Relaxed structures from a DFT study of Cr on Y's site in YAl3N4 (Cm)

They can include metastable forms and reference structures, such as a clean host or a free molecule. Learned potentials proposed many of the starting structures, and made any amorphous part.

A periodic cell (Al27CrN36Y8, charge -2, net moment 5 μB), relaxed in HSE06:
72
Lattice="0 -9.8123 0 9.1326 0 5.0285 -8.6343 -4.9061 5.0669" pbc="T T T"
N 0.147 -8.287 1.32
N 0.134 -4.906 1.266
N 0.147 -1.525 1.32
Al 1.821 -4.904 2.048
Al 1.819 -8.241 2.052
Al 1.82 -1.568 2.052
Al -1.307 -8.232 2.408
Al -1.313 -4.907 2.413
Al -1.306 -1.583 2.406
N 4.731 -8.169 3.448
N -1.207 -6.552 3.409
N 4.699 -4.908 3.434
N -1.204 -3.261 3.409
N 4.731 -1.647 3.447
N -1.23 -9.814 3.486
N 1.287 -4.904 3.936
N -4.635 -9.809 3.963
N 1.293 -8.183 3.961
N -4.627 -6.536 3.987
N -4.626 -3.269 3.986
N 1.293 -1.623 3.962
Al 0.397 -6.548 4.45
Al -5.524 -11.45 4.477
Al 0.393 -9.81 4.478
Al -5.524 -8.169 4.477
Al 6.367 -8.2 4.47
Al -5.588 -4.904 4.518
Al 6.334 -4.904 4.458
Al 0.399 -3.259 4.45
Al 6.368 -1.607 4.47
Y 3.222 -8.171 5.034
Y -2.683 -6.536 5.042
Y -2.682 -3.279 5.043
Y 3.224 -1.641 5.034
Y -2.725 -9.812 5.065
Y 3.207 -4.903 5.052
N -2.573 -11.456 6.395
N 3.357 -9.812 6.368
N -2.574 -8.17 6.396
N 3.349 -6.545 6.386
N -2.538 -4.908 6.387
N 3.349 -3.265 6.387
N -5.828 -11.453 6.515
N 0.096 -9.811 6.52
N -5.827 -8.168 6.515
N 6.015 -8.175 6.515
N 0.096 -6.549 6.492
N 6.013 -4.904 6.503
N 0.096 -3.261 6.493
N 6.015 -1.632 6.514
N -5.736 -4.904 6.584
Al -0.865 -11.453 7.148
Al 5.061 -9.81 7.12
Al -0.865 -8.169 7.148
Al 5.052 -6.542 7.137
Al 5.053 -3.266 7.137
Al -0.839 -4.904 7.207
Al -4.051 -11.46 7.516
Al 1.883 -9.814 7.501
Al -4.051 -8.169 7.516
Al 1.852 -6.524 7.532
Al -3.998 -4.908 7.533
Al 1.852 -3.292 7.532
N 2.022 -4.907 8.449
N 2.017 -11.439 8.465
N 2.016 -8.189 8.466
N -1.427 -11.436 9.012
N -1.428 -8.182 9.012
N -1.461 -4.902 9.01
Cr 0.525 -4.908 9.955
Y 0.521 -11.567 10.08
Y 0.52 -8.057 10.081

A periodic cell (Al27CrN36Y8, charge +3), relaxed in DD-RSH-CAM:
72
Lattice="0 -9.8123 0 9.1326 0 5.0285 -8.6343 -4.9061 5.0669" pbc="T T T"
N 0.094 -8.522 1.074
N 0.093 -1.291 1.079
N 0.138 -4.906 1.275
Al 1.948 -8.237 2.057
Al 1.834 -4.906 2.062
Al 1.946 -1.574 2.057
Al -1.42 -11.386 2.411
Al -1.419 -8.231 2.409
Al -1.351 -4.904 2.379
N -1.199 -6.586 3.337
N -1.199 -3.219 3.337
N -1.207 -9.807 3.391
N 4.711 -4.906 3.431
N 4.785 -8.188 3.492
N 4.783 -1.622 3.491
N 1.296 -8.188 3.845
N 1.295 -1.623 3.845
N 1.283 -4.905 3.918
N -4.629 -9.81 3.971
N -4.658 -6.506 4.014
N -4.656 -3.303 4.014
N 7.551 -9.809 4.184
Al 0.404 -9.812 4.416
Al 0.415 -6.551 4.365
Al 0.414 -3.26 4.364
Al -5.523 -11.444 4.48
Al -5.523 -8.178 4.482
Al 6.343 -8.082 4.547
Al 6.327 -4.906 4.46
Al 6.341 -1.728 4.547
Al -5.519 -4.905 4.612
Y -2.693 -9.812 5.047
Y 3.205 -8.156 5.041
Y -2.669 -6.522 5.045
Y 3.195 -4.91 5.045
Y -2.669 -3.295 5.045
Y 3.204 -1.657 5.042
Y -8.603 -11.5 5.066
Y -8.603 -8.122 5.068
N 3.321 -9.812 6.348
N -2.567 -11.47 6.371
N -2.568 -8.157 6.372
N 3.291 -6.516 6.439
N 3.29 -3.3 6.439
N -5.866 -11.48 6.511
N 0.092 -9.812 6.468
N 5.99 -8.164 6.502
N -5.867 -8.143 6.512
N 0.131 -6.553 6.505
N -2.461 -4.908 6.47
N 5.986 -4.904 6.503
N 0.132 -3.26 6.505
N 5.989 -1.645 6.501
N -5.713 -4.906 6.582
Al -0.868 -11.438 7.131
Al 5.004 -9.81 7.127
Al -0.868 -8.187 7.133
Al -0.728 -4.906 7.082
Al 5.01 -6.502 7.162
Al 5.01 -3.307 7.162
Al 1.816 -12.995 7.509
Al -4.006 -11.456 7.523
Al 1.856 -9.811 7.478
Al -4.007 -8.167 7.524
Al 1.816 -6.628 7.506
Al -3.953 -4.905 7.565
N 1.98 -11.415 8.497
N 1.979 -8.207 8.498
N 1.741 -4.901 8.844
N -1.386 -11.428 9.022
N -1.386 -8.193 9.024
Cr 0.459 -4.908 10.073

A periodic cell (Al27CrN36Y8, charge +2, net moment 1 μB), relaxed in DD-RSH-CAM:
72
Lattice="0 -9.8123 0 9.1326 0 5.0285 -8.6343 -4.9061 5.0669" pbc="T T T"
N 0.112 -8.495 1.125
N 0.11 -1.315 1.126
N 0.14 -4.906 1.278
Al 1.901 -8.239 2.045
Al 1.901 -1.569 2.045
Al 1.838 -4.904 2.061
Al -1.389 -11.389 2.402
Al -1.388 -8.236 2.402
Al -1.344 -4.907 2.388
N -1.192 -6.584 3.347
N -1.191 -3.228 3.347
N -1.212 -9.812 3.408
N 4.713 -4.907 3.431
N 4.783 -8.193 3.484
N 4.781 -1.621 3.482
N 1.295 -8.184 3.865
N 1.287 -4.903 3.922
N 1.296 -1.623 3.865
N -4.634 -9.809 3.968
N -4.657 -6.51 4.007
N -4.656 -3.297 4.007
N 7.504 -9.809 4.137
Al 0.403 -9.81 4.424
Al 0.414 -6.547 4.392
Al 0.414 -3.26 4.392
Al -5.527 -11.444 4.482
Al -5.528 -8.176 4.482
Al 6.368 -8.126 4.522
Al 6.334 -4.904 4.453
Al 6.367 -1.681 4.521
Al -5.538 -4.904 4.588
Y -2.699 -9.814 5.05
Y 3.211 -8.155 5.042
Y -2.669 -6.516 5.041
Y 3.2 -4.907 5.048
Y -2.67 -3.298 5.041
Y 3.211 -1.657 5.042
Cr 9.106 0 5.013
Y -8.607 -11.502 5.063
Y -8.607 -8.12 5.064
N -2.57 -11.471 6.373
N 3.323 -9.812 6.352
N -2.571 -8.156 6.373
N 3.297 -6.516 6.436
N 3.297 -3.297 6.436
N -5.862 -11.478 6.517
N 0.094 -9.811 6.472
N 5.996 -8.167 6.505
N -5.863 -8.142 6.517
N 0.122 -6.549 6.508
N -2.48 -4.907 6.458
N 5.994 -4.904 6.5
N 0.123 -3.261 6.508
N 5.995 -1.642 6.502
N -5.732 -4.904 6.572
Al -0.865 -11.44 7.13
Al 5.015 -9.81 7.122
Al -0.865 -8.183 7.13
Al -0.756 -4.904 7.125
Al 5.02 -6.512 7.154
Al 5.02 -3.297 7.154
Al 1.823 -13.04 7.53
Al -4.014 -11.463 7.523
Al 1.858 -9.814 7.483
Al -4.015 -8.164 7.522
Al 1.823 -6.588 7.529
Al -3.976 -4.907 7.549
N 1.982 -11.426 8.494
N 1.981 -8.202 8.494
N 1.759 -4.908 8.765
N -1.39 -11.432 9.016
N -1.39 -8.187 9.016

A periodic cell (Al27CrN36Y8, charge +1, net moment 2 μB), relaxed in DD-RSH-CAM:
72
Lattice="0 -9.8123 0 9.1326 0 5.0285 -8.6343 -4.9061 5.0669" pbc="T T T"
Cr -0.013 -9.812 0.007
N 0.118 -8.419 1.16
N 0.118 -1.393 1.16
N 0.144 -4.906 1.288
Al 1.86 -8.235 2.04
Al 1.86 -1.574 2.04
Al 1.84 -4.904 2.066
Al -1.354 -8.233 2.403
Al -1.333 -4.906 2.404
Al -1.354 -1.579 2.403
N -1.218 -9.812 3.432
N -1.191 -6.575 3.367
N 4.71 -4.907 3.424
N -1.19 -3.236 3.367
N 4.773 -8.193 3.474
N 4.771 -1.62 3.474
N 1.293 -8.184 3.887
N 1.292 -4.904 3.933
N 1.292 -1.624 3.887
N -4.641 -9.81 3.965
N -4.647 -6.514 3.999
N -4.648 -3.293 3.998
Al 0.397 -9.81 4.439
Al 0.412 -6.546 4.417
Al 6.328 -4.904 4.448
Al 0.412 -3.262 4.417
Al -5.527 -11.449 4.478
Al -5.527 -8.172 4.478
Al 6.376 -8.162 4.501
Al 6.375 -1.647 4.502
Al -5.554 -4.904 4.563
Y -2.711 -9.813 5.048
Y 3.215 -8.155 5.04
Y -2.671 -6.521 5.041
Y 3.21 -4.906 5.045
Y -2.673 -3.293 5.041
Y 3.214 -1.658 5.039
Y -8.614 -11.496 5.055
Y -8.615 -8.128 5.055
N -2.572 -11.467 6.375
N 3.337 -9.813 6.351
N -2.572 -8.159 6.375
N 3.308 -6.516 6.429
N -2.504 -4.907 6.444
N 3.308 -3.297 6.429
N -5.853 -11.473 6.52
N 0.096 -9.811 6.487
N 6.006 -8.171 6.505
N -5.854 -8.148 6.52
N 0.115 -6.546 6.504
N 6.004 -4.904 6.499
N 0.116 -3.264 6.505
N 6.006 -1.638 6.504
N -5.753 -4.904 6.566
Al -0.866 -11.445 7.129
Al 5.032 -9.811 7.121
Al -0.866 -8.178 7.129
Al 5.033 -6.522 7.148
Al 5.033 -3.287 7.148
Al -0.788 -4.905 7.163
Al 1.831 -13.071 7.536
Al -4.023 -11.467 7.519
Al 1.87 -9.813 7.481
Al -4.023 -8.159 7.519
Al 1.831 -6.555 7.536
Al -4 -4.907 7.536
N 1.989 -11.432 8.485
N 1.989 -8.193 8.485
N 1.805 -4.907 8.713
N -1.401 -11.435 9.009
N -1.401 -8.184 9.01
N -1.18 -4.903 9.145

A periodic cell (Al27CrN36Y8, net moment 3 μB), relaxed in DD-RSH-CAM:
72
Lattice="0 -9.8123 0 9.1326 0 5.0285 -8.6343 -4.9061 5.0669" pbc="T T T"
N 0.113 -8.369 1.25
N 0.113 -1.442 1.25
N 0.144 -4.907 1.29
Al 1.82 -8.236 2.053
Al 1.839 -4.905 2.067
Al 1.82 -1.573 2.053
Al -1.33 -8.232 2.42
Al -1.324 -4.907 2.416
Al -1.33 -1.581 2.42
N -1.197 -6.562 3.393
N 4.715 -4.907 3.426
N -1.196 -3.251 3.391
N -1.227 -9.813 3.471
N 4.766 -8.197 3.458
N 4.766 -1.618 3.457
N 1.296 -8.184 3.927
N 1.29 -4.903 3.937
N 1.296 -1.623 3.927
N -4.647 -9.809 3.967
N -4.642 -6.523 3.982
N -4.642 -3.284 3.982
Al 0.406 -6.548 4.436
Al 6.338 -4.904 4.449
Al 0.406 -3.26 4.435
Al -5.531 -11.452 4.475
Al 0.395 -9.81 4.467
Al -5.532 -8.168 4.476
Al 6.383 -8.188 4.48
Al -5.566 -4.904 4.513
Al 6.384 -1.62 4.479
Y 3.225 -8.168 5.035
Y -2.682 -6.533 5.04
Y 3.212 -4.907 5.039
Y -2.682 -3.281 5.04
Y 3.226 -1.643 5.035
Y -8.615 -11.516 5.071
Y -2.726 -9.813 5.062
Y -8.615 -8.108 5.071
N -2.571 -11.464 6.386
N 3.339 -9.812 6.365
N -2.571 -8.162 6.386
N 3.328 -6.529 6.4
N -2.522 -4.906 6.415
N 3.328 -3.282 6.4
N -5.849 -11.469 6.525
N 0.096 -9.811 6.508
N -5.849 -8.152 6.525
N 6.011 -8.179 6.506
N 0.108 -6.547 6.494
N -5.774 -4.904 6.547
N 6.012 -4.904 6.5
N 0.108 -3.263 6.495
N 6.011 -1.629 6.504
Al -0.862 -11.448 7.135
Al 5.041 -9.81 7.123
Al -0.862 -8.174 7.136
Al 5.043 -6.533 7.132
Al 5.043 -3.275 7.132
Al -0.807 -4.904 7.165
Al -4.029 -11.469 7.519
Al 1.871 -9.814 7.496
Al -4.029 -8.159 7.519
Al 1.845 -6.54 7.512
Al -4.015 -4.907 7.513
Al 1.844 -3.275 7.513
N 1.99 -11.446 8.482
N 1.99 -8.181 8.482
N 1.865 -4.907 8.57
N -1.403 -11.442 9.012
N -1.403 -8.178 9.012
N -1.228 -4.903 9.079
Cr 0.51 -4.906 10.072

A periodic cell (Al27CrN36Y8, charge -1, net moment 4 μB), relaxed in DD-RSH-CAM:
72
Lattice="0 -9.8123 0 9.1326 0 5.0285 -8.6343 -4.9061 5.0669" pbc="T T T"
N 0.14 -8.289 1.305
N 0.141 -4.907 1.28
N 0.139 -1.522 1.305
Al 1.816 -8.227 2.062
Al 1.829 -4.906 2.058
Al 1.816 -1.584 2.061
Al -1.304 -8.217 2.424
Al -1.31 -4.905 2.422
Al -1.305 -1.592 2.424
N 4.74 -8.184 3.445
N -1.204 -6.549 3.417
N 4.713 -4.906 3.431
N -1.202 -3.26 3.416
N 4.742 -1.628 3.445
N -1.221 -9.811 3.478
N 1.291 -4.905 3.94
N -4.636 -9.81 3.967
N 1.301 -8.182 3.958
N -4.639 -6.53 3.979
N -4.638 -3.277 3.979
N 1.301 -1.629 3.958
Al 0.401 -6.547 4.45
Al 6.341 -4.905 4.446
Al 0.402 -3.264 4.449
Al -5.529 -11.45 4.475
Al 0.401 -9.812 4.471
Al -5.529 -8.171 4.476
Al 6.371 -8.199 4.456
Al -5.576 -4.904 4.502
Al 6.372 -1.612 4.456
Y 3.23 -8.17 5.04
Y -2.694 -6.534 5.04
Y 3.21 -4.906 5.039
Y -2.692 -3.281 5.039
Y 3.231 -1.64 5.04
Y -8.618 -11.536 5.06
Y -2.72 -9.813 5.061
Y -8.619 -8.089 5.06
N -2.57 -11.46 6.385
N 3.35 -9.811 6.37
N -2.57 -8.168 6.386
N 3.342 -6.53 6.391
N -2.544 -4.907 6.395
N 3.341 -3.281 6.391
N -5.83 -11.46 6.525
N 0.098 -9.812 6.514
N -5.83 -8.164 6.525
N 6.017 -8.178 6.507
N 0.101 -6.546 6.501
N 6.019 -4.904 6.5
N 0.101 -3.265 6.502
N 6.017 -1.631 6.507
N -5.773 -4.905 6.55
Al -0.865 -11.45 7.139
Al 5.054 -9.81 7.122
Al -0.864 -8.174 7.139
Al 5.051 -6.536 7.131
Al 5.051 -3.272 7.131
Al -0.836 -4.906 7.169
Al -4.035 -11.46 7.513
Al 1.88 -9.811 7.502
Al -4.035 -8.165 7.514
Al 1.859 -6.523 7.524
Al -4.023 -4.906 7.511
Al 1.858 -3.287 7.524
N 2.006 -11.443 8.474
N 2.006 -8.178 8.475
N 1.921 -4.904 8.525
N -1.418 -11.446 9.006
N -1.418 -8.176 9.006
N -1.342 -4.905 9.024
Cr 0.472 -4.907 10.006

A periodic cell (Al27CrN36Y8, charge -2, net moment 5 μB), relaxed in DD-RSH-CAM:
72
Lattice="0 -9.8123 0 9.1326 0 5.0285 -8.6343 -4.9061 5.0669" pbc="T T T"
N 0.155 -8.273 1.324
N 0.138 -4.906 1.263
N 0.154 -1.539 1.324
Al 1.822 -4.906 2.047
Al 1.821 -8.239 2.056
Al 1.821 -1.571 2.055
Al -1.296 -8.224 2.409
Al -1.303 -4.905 2.412
Al -1.297 -1.583 2.409
N 4.722 -8.162 3.446
N -1.204 -6.545 3.414
N 4.704 -4.904 3.437
N -1.204 -3.262 3.413
N 4.722 -1.648 3.446
N -1.225 -9.81 3.483
N 1.29 -4.905 3.937
N -4.629 -9.81 3.965
N 1.296 -8.184 3.966
N -4.624 -6.54 3.985
N -4.624 -3.269 3.985
N 1.296 -1.629 3.967
Al 0.398 -6.548 4.447
Al 6.338 -4.905 4.449
Al 0.396 -3.264 4.448
Al -5.522 -11.449 4.476
Al 0.397 -9.813 4.472
Al -5.522 -8.172 4.477
Al 6.359 -8.202 4.459
Al -5.581 -4.906 4.511
Al 6.361 -1.608 4.459
Y 3.221 -8.172 5.038
Y -2.686 -6.538 5.04
Y -2.685 -3.275 5.04
Y 3.222 -1.637 5.04
Y -2.721 -9.815 5.061
Y 3.205 -4.909 5.052
N -2.573 -11.454 6.392
N 3.358 -9.811 6.369
N -2.571 -8.174 6.391
N 3.35 -6.544 6.384
N -2.548 -4.907 6.378
N 3.348 -3.27 6.383
N -5.824 -11.454 6.518
N 0.098 -9.812 6.521
N -5.824 -8.17 6.52
N 6.016 -8.175 6.517
N 0.092 -6.547 6.499
N 6.015 -4.903 6.502
N 0.092 -3.265 6.501
N 6.016 -1.633 6.515
N -5.74 -4.906 6.578
Al -0.868 -11.452 7.148
Al 5.059 -9.81 7.12
Al -0.867 -8.172 7.147
Al 5.051 -6.541 7.136
Al 5.049 -3.267 7.136
Al -0.854 -4.906 7.202
Al -4.046 -11.453 7.515
Al 1.891 -9.81 7.505
Al -4.044 -8.169 7.514
Al 1.862 -6.515 7.537
Al -3.997 -4.905 7.532
Al 1.861 -3.294 7.539
N 2.02 -11.437 8.47
N 2.02 -8.183 8.471
N 2.028 -4.905 8.465
N -1.429 -11.441 9.01
N -1.429 -8.18 9.01
N -1.486 -4.904 8.994
Cr 0.476 -4.907 9.971
Y 0.517 -11.565 10.076
Y 0.516 -8.06 10.076

A periodic cell (Al27CrN36Y8, charge -3, net moment 4 μB), relaxed in DD-RSH-CAM:
72
Lattice="0 -9.8123 0 9.1326 0 5.0285 -8.6343 -4.9061 5.0669" pbc="T T T"
N 0.132 -8.318 1.311
N 0.145 -4.908 1.266
N 0.153 -1.488 1.295
N 2.999 -9.815 1.757
Al 1.821 -8.268 2.049
Al 1.823 -4.906 2.07
Al 1.829 -1.546 2.06
Al -1.315 -8.236 2.409
Al -1.32 -4.906 2.4
Al -1.299 -1.57 2.399
N -1.215 -6.55 3.371
N -1.203 -3.256 3.361
N -1.23 -9.814 3.498
N 4.811 -8.144 3.501
N 4.685 -4.908 3.495
N 4.806 -1.676 3.505
N -4.701 -9.804 3.939
N 1.305 -8.196 3.935
N 1.285 -4.907 3.949
N 1.309 -1.615 3.941
N -4.527 -13.067 4.044
N -4.564 -6.523 4.044
N 7.29 -9.81 4.059
Al 0.38 -6.592 4.404
Al 0.387 -3.222 4.405
Al -5.53 -11.496 4.46
Al 0.397 -9.812 4.476
Al 6.418 -8.203 4.509
Al -5.532 -8.121 4.461
Al 6.343 -4.905 4.479
Al 6.417 -1.606 4.509
Al -5.561 -4.872 4.782
Y -2.792 -9.82 5.017
Y 3.238 -8.163 5.006
Y 3.24 -1.654 5.02
Y -8.572 -11.567 5.065
Y -8.579 -8.061 5.066
Y -2.585 -6.529 5.121
Y 3.183 -4.905 5.119
Y -2.558 -3.287 5.127
N -0.01 -12.894 6.319
N 3.343 -9.811 6.333
N -0.013 -6.743 6.311
N -2.619 -11.402 6.41
N -2.626 -8.23 6.403
N 3.343 -6.568 6.424
N 3.348 -3.253 6.439
N -5.837 -11.456 6.539
N 0.095 -9.813 6.515
N -5.839 -8.165 6.538
N 6.01 -8.178 6.542
N -2.442 -4.914 6.491
N 6.005 -4.904 6.508
N 6.017 -1.625 6.539
Al -0.895 -11.393 7.119
Al 5.036 -9.808 7.11
Al -0.902 -8.236 7.113
Al 5.051 -6.537 7.193
Al 5.066 -3.265 7.195
Al -0.636 -4.912 7.261
Al 1.722 -6.593 7.375
Al 1.73 -3.241 7.399
Al -4.053 -11.448 7.547
Al 1.878 -9.811 7.486
Al -4.053 -8.181 7.548
Al -3.896 -4.91 7.634
N 1.178 -4.922 7.842
N 1.999 -11.447 8.431
N 1.995 -8.174 8.435
N -1.385 -11.428 9.022
N -1.388 -8.192 9.018
Cr 0.814 -4.871 9.843
